Relaxed crystal structures

In4AlN5 (I-4m2), relaxed in r2SCAN:
{"group": "I-4m2", "cell": {"a": 3.333, "c": 26.285}, "sites": [["In", "4e", 0, 0, 0.1992], ["In", "4e", 0, 0, 0.4072], ["Al", "2a", 0, 0, 0], ["N", "2c", 0, 0.5, 0.25], ["N", "4f", 0, 0.5, 0.537], ["N", "4f", 0, 0.5, 0.6477]]}

In4AlN5 (Cmc21), relaxed in r2SCAN:
{"group": "Cmc2_1", "cell": {"a": 17.405, "b": 5.961, "c": 5.536}, "sites": [["Al", "4a", 0, 0.3417, 0], ["In", "8b", 0.1959, 0.3298, 0.001], ["In", "8b", 0.4068, 0.3287, 0.0007], ["N", "4a", 0, 0.3705, 0.3467], ["N", "8b", 0.1989, 0.325, 0.3903], ["N", "8b", 0.4121, 0.3214, 0.3946]]}

In4AlN5 (Cc), relaxed in r2SCAN:
{"group": "Cc", "cell": {"a": 11.68, "b": 5.973, "c": 8.879, "beta": 111.79}, "sites": [["Al", "4a", 0, 0.3306, 0], ["In", "4a", 0.1995, 0.3391, 0.3964], ["In", "4a", 0.4042, 0.3273, 0.8015], ["In", "4a", 0.5918, 0.3281, 0.1996], ["In", "4a", 0.7981, 0.3385, 0.6036], ["N", "4a", 0.1385, 0.3304, 0.9335], ["N", "4a", 0.3669, 0.3256, 0.3404], ["N", "4a", 0.5483, 0.3196, 0.7029], ["N", "4a", 0.7459, 0.3245, 0.1251], ["N", "4a", 0.9512, 0.3692, 0.5203]]}

In4AlN5 (Pna21), relaxed in r2SCAN:
{"group": "Pna2_1", "cell": {"a": 5.975, "b": 17.261, "c": 5.573}, "sites": [["Al", "4a", 0.1705, 0.1005, 0], ["In", "4a", 0.1703, 0.2998, -0.002], ["In", "4a", 0.1691, 0.4982, -0.0025], ["In", "4a", 0.1697, 0.6969, -0.0001], ["In", "4a", 0.1548, 0.9048, -0.0014], ["N", "4a", 0.1728, 0.0979, 0.3396], ["N", "4a", 0.1721, 0.3023, 0.3861], ["N", "4a", 0.1778, 0.5107, 0.3867], ["N", "4a", 0.1791, 0.6907, 0.3892], ["N", "4a", 0.1312, 0.899, 0.3882]]}

In4AlN5 (P21), relaxed in r2SCAN:
{"group": "P2_1", "cell": {"a": 5.971, "b": 5.574, "c": 17.274, "beta": 89.98}, "sites": [["Al", "2a", 0.171, 0, 0.0981], ["Al", "2a", 0.1703, 0.0001, 0.7032], ["In", "2a", 0.1553, -0.0014, 0.2941], ["In", "2a", 0.1697, -0.0022, 0.5039], ["In", "2a", 0.1554, -0.0021, 0.9008], ["In", "2a", 0.6697, -0.0015, 0.0006], ["In", "2a", 0.67, -0.0019, 0.1971], ["In", "2a", 0.6695, -0.0002, 0.3953], ["In", "2a", 0.6695, -0.0017, 0.6053], ["In", "2a", 0.6692, -0.0018, 0.8018], ["N", "2a", 0.174, 0.3396, 0.0989], ["N", "2a", 0.1725, 0.3395, 0.7035], ["N", "2a", 0.1307, 0.3878, 0.2966], ["N", "2a", 0.1737, 0.3843, 0.4998], ["N", "2a", 0.1303, 0.3883, 0.9013], ["N", "2a", 0.6784, 0.3891, -0.0076], ["N", "2a", 0.6787, 0.3886, 0.2063], ["N", "2a", 0.6788, 0.3883, 0.3871], ["N", "2a", 0.6728, 0.386, 0.6023], ["N", "2a", 0.677, 0.388, 0.812]]}

In4AlN5 (P3m1), relaxed in r2SCAN:
{"group": "P3m1", "cell": {"a": 3.459, "c": 28.064}, "sites": [["Al", "1b", "1/3", "2/3", 0], ["Al", "1c", "2/3", "1/3", 0.084], ["In", "1b", "1/3", "2/3", 0.177], ["In", "1c", "2/3", "1/3", 0.2809], ["In", "1b", "1/3", "2/3", 0.3847], ["In", "1c", "2/3", "1/3", 0.4885], ["In", "1b", "1/3", "2/3", 0.5924], ["In", "1c", "2/3", "1/3", 0.6962], ["In", "1b", "1/3", "2/3", 0.8], ["In", "1c", "2/3", "1/3", 0.904], ["N", "1b", "1/3", "2/3", 0.0665], ["N", "1c", "2/3", "1/3", 0.1506], ["N", "1b", "1/3", "2/3", 0.2541], ["N", "1c", "2/3", "1/3", 0.358], ["N", "1b", "1/3", "2/3", 0.4618], ["N", "1c", "2/3", "1/3", 0.5657], ["N", "1b", "1/3", "2/3", 0.6695], ["N", "1c", "2/3", "1/3", 0.7734], ["N", "1b", "1/3", "2/3", 0.8772], ["N", "1c", "2/3", "1/3", 0.9823]]}
